Relaxed structures: amorphous Ge19Sb8S73

A learned potential made each cell by melting and quenching, and set its density. DFT then relaxed only the atoms.

A cell of the glass (Ge15S58Sb6), relaxed in r2SCAN-D3:
79
Lattice="13.2076 0 0 0 13.2076 0 0 0 13.2076" pbc="T T T"
Ge 10.284 9.349 0.155
Sb 4.595 3.425 0.333
S 6.856 0.727 0.507
S 4.521 6.936 0.809
S 8.094 6.957 0.812
S 10.12 1.78 1.002
S 4.977 1.122 1.216
S 1.069 8.022 1.17
S 12.68 12.437 1.331
S 0.518 6.059 1.495
S 3.832 10.683 1.57
Sb 5.66 8.985 1.656
Ge 8.116 1.758 2.014
S 10.667 8.874 2.319
Ge 11.133 0.394 2.412
Ge 9.566 6.943 2.53
S 2.029 1.343 2.639
S 7.306 3.729 2.572
S 10.799 5.131 2.659
S 0.358 2.656 3.061
S 9.518 12.328 3.356
S 8.367 0.714 3.987
S 2.029 13.083 3.993
S 12.213 1.546 4.051
Sb 9.047 4.346 4.272
S 8.283 6.708 4.324
S 1.852 7.376 4.603
S 1.13 5.479 4.933
S 4.972 11.955 5.325
S 4.262 2.399 5.423
Ge 3.457 0.373 5.702
S 1.131 10.575 5.817
S 11.592 8.176 5.899
S 8.355 10.25 5.896
Ge 0.584 8.448 6.07
S 11.055 12.617 6.168
S 6.985 3.82 6.708
S 11.362 4.558 6.985
Ge 1.98 5.292 7.012
S 4.133 5.743 7.017
S 6.884 9.451 7.113
Ge 5.409 11.142 7.33
Ge 9.296 11.767 7.257
Ge 11.725 6.628 7.492
S 7.82 0.236 7.552
S 2.452 0.168 7.707
S 11.874 0.472 7.744
Sb 4.48 3.382 7.711
S 7.788 5.302 7.789
Ge 1.971 11.213 7.805
S 0.803 7.167 8
S 1.736 3.472 8.088
S 3.763 9.994 8.323
S 6.331 12.65 8.757
S 10.087 10.844 9.136
Sb 9.85 4.635 9.219
S 10.442 7.036 9.247
Ge 11.94 12.085 9.293
S 0.488 10.662 9.373
S 12.132 3.765 9.983
S 11.982 0.146 11.138
S 2.32 1.828 11.195
S 5.514 3.159 11.241
S 6.744 4.822 11.172
S 4.379 12.525 11.386
S 2.336 13.028 11.448
S 8.659 4.283 11.542
S 2.036 6.056 11.51
S 2.943 9.36 11.537
S 12.316 3.637 12
S 12.155 9.754 12.196
Sb 12.918 6.049 12.381
S 9.304 7.555 12.471
Ge 4.351 10.685 12.626
S 6.398 9.834 12.681
Ge 11.553 11.852 12.698
Ge 2.735 7.638 12.905
S 2.244 2.862 12.972
S 9.411 11.399 13.112

A cell of the glass (Ge15S57Sb6), relaxed in r2SCAN-D3:
78
Lattice="13.1515 0 0 0 13.1515 0 0 0 13.1515" pbc="T T T"
S 11.266 3.549 0.166
S 7.559 12.143 0.413
Sb 6.536 3.62 0.514
S 4.74 10.408 0.816
S 8.163 5.501 1.053
Sb 12.124 10.845 1.075
S 12.42 6.525 1.169
S 6.635 10.681 1.533
Sb 1.103 4.677 1.707
S 1.09 9.805 1.762
S 12.873 13.02 1.917
S 3.546 3.388 2.002
S 5.101 4.724 2.156
Ge 0.521 7.784 2.413
S 2.403 6.613 2.454
S 9.76 8.606 2.465
S 10.493 10.475 2.928
S 8.369 2.619 3.673
Sb 8.211 5.031 3.704
S 0.799 12.47 3.657
S 10.614 5.211 3.856
S 6.558 13.047 3.983
Sb 3.542 1.299 4.07
Ge 10.754 7.432 4.118
S 4.852 9.876 4.342
S 12.826 8.033 4.484
S 1.442 2.349 4.847
Ge 6.729 1.859 5.047
S 2.937 9.452 5.022
S 0.316 0.6 5.123
S 4.897 3.041 5.199
Ge 5.408 11.772 5.477
S 9.914 12.883 5.611
S 2.903 7.535 5.742
S 9.511 7.999 5.898
S 3.658 12.857 6.136
S 11.178 11.466 6.418
S 6.856 11.115 7.06
Ge 8.263 12.822 7.142
S 7.359 1.685 7.167
S 6.088 6.559 7.174
S 9.625 4.547 7.303
Ge 10.287 6.682 7.512
S 12.458 7.125 7.592
Ge 3.137 7.774 7.959
S 12.331 1.387 8.236
S 5.34 8.079 8.332
S 6.205 4.919 8.395
Ge 11.299 12.55 8.357
S 2.057 9.603 8.595
S 2.354 5.881 8.932
Ge 8.351 5.061 9.084
S 9.222 12.689 9.132
S 2.522 0.278 9.222
S 9.105 7.152 9.357
Ge 0.25 6.391 9.485
Ge 0.396 0.452 9.844
S 12.212 4.535 9.943
S 12.528 11.603 9.925
S 5.023 11.091 10.3
S 5.084 3.008 10.52
Ge 1.901 9.096 10.761
S 8.698 3.817 10.914
S 8.175 10.104 10.959
Ge 3.28 12.289 10.978
S 0.054 7.905 11.127
S 5.524 1.291 11.506
S 3.572 7.9 11.598
S 7.077 8.544 11.738
S 0.029 1.314 11.85
Ge 12.969 3.551 11.829
S 5.117 4.562 11.925
Ge 5.061 9.529 11.914
S 1.777 10.985 11.974
Sb 9.996 5.384 12.342
S 1.659 4.548 12.422
S 3.882 0.6 12.569
S 9.008 11.055 12.567

A cell of the glass (Ge15S57Sb6), relaxed in r2SCAN-D3:
78
Lattice="13.1515 0 0 0 13.1515 0 0 0 13.1515" pbc="T T T"
Ge 1.382 0.63 0.358
S 12.312 0.68 0.489
S 8.512 2.376 0.601
S 5.431 4.332 0.59
S 0.272 6.655 0.881
S 6.632 7.732 0.854
S 5.663 0.577 1.05
S 2.48 11.972 1.094
S 2.233 2.47 1.29
S 10.499 8.784 1.345
Sb 7.344 5.683 1.979
S 3.198 7.705 1.96
Ge 12.161 7.685 2.388
Sb 7.661 0.998 2.498
Ge 5.324 8.082 2.628
Ge 11.948 0.666 2.695
S 10.815 11.953 3.02
Ge 2.269 1.78 3.378
S 10.671 2.362 3.36
S 7.513 10.461 3.443
Sb 12.348 4.227 3.459
S 5.488 10.15 3.478
S 10.927 6.217 3.558
S 0.522 8.927 3.585
S 2.066 7.582 3.722
S 4.048 0.56 3.791
S 6.678 2.884 3.763
S 0.63 0.386 3.943
S 6.073 6.405 3.923
S 2.46 3.72 4.445
S 10.259 9.181 5.184
Sb 11.303 11.387 5.4
Ge 8.308 10.25 5.572
S 3.226 11.184 5.848
Ge 6.816 2.251 5.913
S 12.174 4.465 5.925
Ge 3.939 0.119 5.964
S 6.145 0.176 6.437
S 9.185 12.13 6.401
Ge 1.911 3.119 6.517
S 8.916 2.504 6.622
S 12.873 2.689 6.681
S 6.679 9.394 6.795
S 9.024 6.147 6.929
S 5.905 3.929 7.069
S 2.876 1.359 7.479
S 2.411 4.974 7.634
Ge 8.038 4.275 7.658
Ge 2.702 10.393 7.883
S 0.541 11.082 7.995
S 3.224 8.361 8.116
S 9.779 6.786 8.785
S 9.691 8.813 8.839
Ge 7.493 9.359 8.912
S 2.027 4.182 9.496
S 3.701 11.714 9.454
Sb 12.829 4.868 9.744
S 8.46 4.139 9.871
S 7.437 11.363 9.932
S 6.468 7.759 10.044
S 0.212 10.835 10.009
S 8.025 2.142 10.172
S 0.181 7.231 10.406
S 6.097 2.01 10.827
Sb 4.346 8.746 10.818
Ge 2.004 11.854 10.865
S 1.894 0.863 11.372
S 5.297 5.207 11.817
S 3.711 6.458 11.823
S 7.43 10.654 11.877
S 0.036 3.915 11.997
S 10.47 5.742 12.121
Ge 12.178 7.24 12.269
S 5.488 10.491 12.464
S 11.371 9.28 12.701
S 1.905 10.651 12.774
S 11.319 4.014 12.87
Ge 6.43 2.257 13.036

A cell of the glass (Ge15S57Sb6), relaxed in r2SCAN-D3:
78
Lattice="13.1515 0 0 0 13.1515 0 0 0 13.1515" pbc="T T T"
S 9.274 4.658 0.276
S 6.237 0.965 0.644
Sb 0.368 10.172 0.726
Ge 5.123 5.047 0.945
S 7.358 12.393 0.851
Sb 10.919 6.422 1.011
S 5.867 7.157 0.981
Ge 4.315 0.058 1.358
S 2.568 1.428 1.474
S 3.007 4.984 1.567
S 12.605 4.986 2.034
S 2.229 10.172 2.311
S 6.448 4.019 2.428
S 12.163 9.035 2.458
Ge 3.154 3.14 2.806
Ge 7.003 12.078 3.049
S 9.657 6.721 3.128
S 4.787 12.2 3.299
S 7.646 9.95 3.434
S 5.167 3.049 3.747
S 9.454 4.789 3.789
Ge 11.621 4.316 3.926
S 11.735 2.078 3.968
S 8.106 0.546 4.072
Sb 0.808 9.4 4.127
S 2.112 7.276 4.21
S 1.887 3.53 4.601
S 9.302 10.097 4.627
S 1.396 12.969 4.571
Ge 0.518 1.795 5.009
S 6.441 7.245 5.527
S 12.578 5.421 5.705
Ge 2.974 7.47 6.213
Ge 7.936 0.085 6.254
S 4.88 6.245 6.354
S 8.322 3.289 6.466
S 11.093 6.502 6.627
Ge 8.404 9.897 6.676
S 10.094 13.09 6.718
S 3.146 9.622 6.815
S 6.791 11.438 6.917
S 3.853 0.842 7.052
Sb 1.657 12.826 7.054
S 0.271 1.694 7.213
S 7.593 7.873 7.176
S 10.217 3.108 7.276
S 7.137 1.878 7.376
S 1.679 6.532 7.796
S 10.149 9.897 8.089
Ge 10.685 5.042 8.296
Ge 10.073 12.062 8.69
Ge 2.588 9.404 9
Ge 3.743 1.454 9.177
S 12.611 4.349 9.323
S 3.58 3.689 9.428
S 2.754 7.198 9.435
S 0.561 10.131 9.518
S 9.338 5.852 9.845
S 11.741 12.965 9.829
S 4.336 10.403 9.944
S 2.06 0.316 10.186
S 8.435 12.331 10.164
S 5.363 0.653 10.479
S 8.966 2.473 10.56
Sb 12.805 8.116 10.713
S 6.71 7.483 10.975
S 7.792 9.21 10.951
Ge 3.806 12.307 11.001
S 3.403 3.811 11.448
Ge 9.92 4.29 11.376
S 12.17 4.378 11.353
Sb 10.029 0.47 11.506
S 11.057 9.783 11.622
S 5.399 3.977 12.137
S 5.194 7.843 12.321
S 9.34 8.995 12.393
S 1.097 8.144 12.678
S 3.659 11.578 13.089

A cell of the glass (Ge15S57Sb6), relaxed in r2SCAN-D3:
78
Lattice="13.1515 0 0 0 13.1515 0 0 0 13.1515" pbc="T T T"
Sb 4.867 10.542 0.094
S 11.818 3.27 0.15
S 7.044 2.37 0.518
Ge 0.631 2.257 0.639
S 6.157 7.355 0.644
Ge 11.011 1.308 0.807
S 12.924 0.204 0.982
Sb 3.619 3.304 1.047
S 8.083 4.045 1.042
S 3.111 9.062 1.133
S 13.032 7.281 1.192
S 2.872 5.614 1.252
Ge 11.934 9.169 1.744
S 8.972 10.509 2.318
S 4.783 0.075 2.391
S 1.704 2.705 2.503
S 10.028 1.591 2.831
S 9.966 8.758 2.763
S 4.103 8.637 2.89
S 0.07 10.586 2.951
S 3.09 12.319 3.079
S 10.63 13.065 3.841
S 9.039 11.764 3.948
Ge 3.812 10.481 4.145
S 4.986 3.47 4.183
Sb 5.899 1.166 4.366
S 0.464 7.335 4.482
Ge 0.424 9.502 4.838
S 5.955 10.81 4.762
S 6.955 5.756 5.56
S 2.605 1.481 5.72
S 1.551 4.592 5.724
S 2.344 10.216 5.804
Ge 3.463 3.507 5.853
Sb 2.32 6.901 6.008
S 4.323 0.458 6.116
S 12.05 9.948 6.391
Ge 6.395 10.097 6.839
S 8.372 9.052 6.858
S 7.533 2.385 7.212
Ge 7.071 7.273 7.182
Ge 6.611 4.414 7.329
S 11.119 6.548 7.506
S 5.131 8.38 7.46
S 11.106 2.731 7.607
S 4.429 4.16 7.771
Ge 12.443 8.333 7.91
S 6.189 11.945 8.027
S 1.376 7.675 8.207
S 1.695 13.033 8.341
Ge 9.216 2.163 8.687
S 9.56 13.107 8.835
S 7.446 5.835 8.851
S 12.981 12.456 8.876
S 2.77 11.407 9.027
S 12.433 2.653 9.145
S 12.996 4.666 9.435
S 11.294 5.756 9.415
Ge 7.687 12.226 9.635
S 11.469 9.3 9.704
S 6.896 9.051 10.531
S 8.985 3.197 10.658
S 6.506 0.493 10.881
S 5 9.751 10.881
S 0.013 12.609 10.942
S 8.265 10.505 10.967
Ge 1.896 11.373 11.101
S 1.611 9.176 11.505
Ge 12.556 8.928 11.596
S 5.339 4.654 11.729
Ge 8.169 1.524 11.93
S 2.171 2.597 12.262
Sb 7.39 5.748 12.408
S 9.772 0.112 12.521
S 12.205 6.9 12.489
Sb 4.081 6.704 12.611
S 3.232 12.27 12.624
S 11.534 10.31 13.034

A cell of the glass (Ge15S59Sb8), relaxed in r2SCAN-D3:
82
Lattice="13.3887 0 0 0 13.3887 0 0 0 13.3887" pbc="T T T"
Ge 8.007 5.565 0.246
S 9.239 3.703 0.349
S 1.588 3.334 0.444
S 6.55 0.943 0.807
S 10.807 0.083 1.225
S 4.138 10.3 1.254
Sb 0.197 7.295 1.4
Ge 4.905 8.206 1.405
S 0.554 9.725 1.498
S 11.118 7.142 1.828
S 2.984 3.458 1.935
Ge 10.218 11.431 1.932
S 7.037 8.216 2.139
S 7.47 6.224 2.325
S 3.682 6.647 2.441
S 3.323 1.522 2.593
Ge 5.571 1.499 2.707
S 11.56 3.279 2.872
S 8.313 11.274 3.057
Ge 11.226 1.069 3.186
S 11.594 10.702 3.508
S 6.27 3.27 3.911
S 0.375 7.117 3.878
S 13.113 0.335 4.228
Ge 2.53 7.473 4.194
S 5.865 13.343 4.315
S 0.714 2.158 4.404
S 2.711 9.684 4.414
Ge 9.669 10.24 4.526
S 9.535 0.729 4.567
S 9.435 8.063 4.608
S 12.554 3.436 4.695
S 4.658 9.83 5.026
Ge 6.137 1.775 5.571
S 6.683 6.137 5.717
S 2.82 6.338 6.098
Sb 7.572 8.352 6.21
Sb 9.822 2.467 6.275
S 12.862 10.808 6.343
S 2.231 12.87 6.357
S 9.346 11.127 6.555
S 4.304 2.146 6.813
S 12.323 8.992 7.146
S 7.617 1.788 7.197
Ge 4.443 10.045 7.267
Sb 4.899 6.163 7.381
Ge 1.189 11.388 7.612
Ge 3.891 0.138 7.68
S 11.105 1.006 7.826
S 5.518 11.974 7.753
Ge 10.27 9.554 7.877
S 9.022 7.761 8.129
S 2.437 9.624 8.065
S 5.426 8.393 8.429
S 12.355 5.58 8.918
S 2.174 4.856 9.357
S 0.432 12.144 9.55
S 0.741 6.356 9.571
S 3.405 0.812 9.737
S 9.491 3.801 9.706
Ge 10.678 1.896 9.793
S 10.461 10.528 9.879
S 8.243 12.947 9.883
S 8.498 10.958 10.303
Sb 2.499 12.234 10.907
S 12.4 2.489 11.042
Sb 11.365 4.744 11.032
S 3.177 4.575 11.114
S 4.744 11.251 11.109
S 9.605 0.451 11.169
S 1.925 9.556 11.434
S 12.321 8.075 12.018
S 2.533 2.841 12.068
S 8.801 7.197 12.309
Sb 7.391 2.583 12.507
Ge 3.903 9.736 12.506
S 4.803 7.72 12.594
S 6.184 4.733 12.673
Sb 13.268 10.42 12.672
S 1.696 12.846 12.955
Ge 10.557 8.136 13.349
S 10.153 10.386 13.357
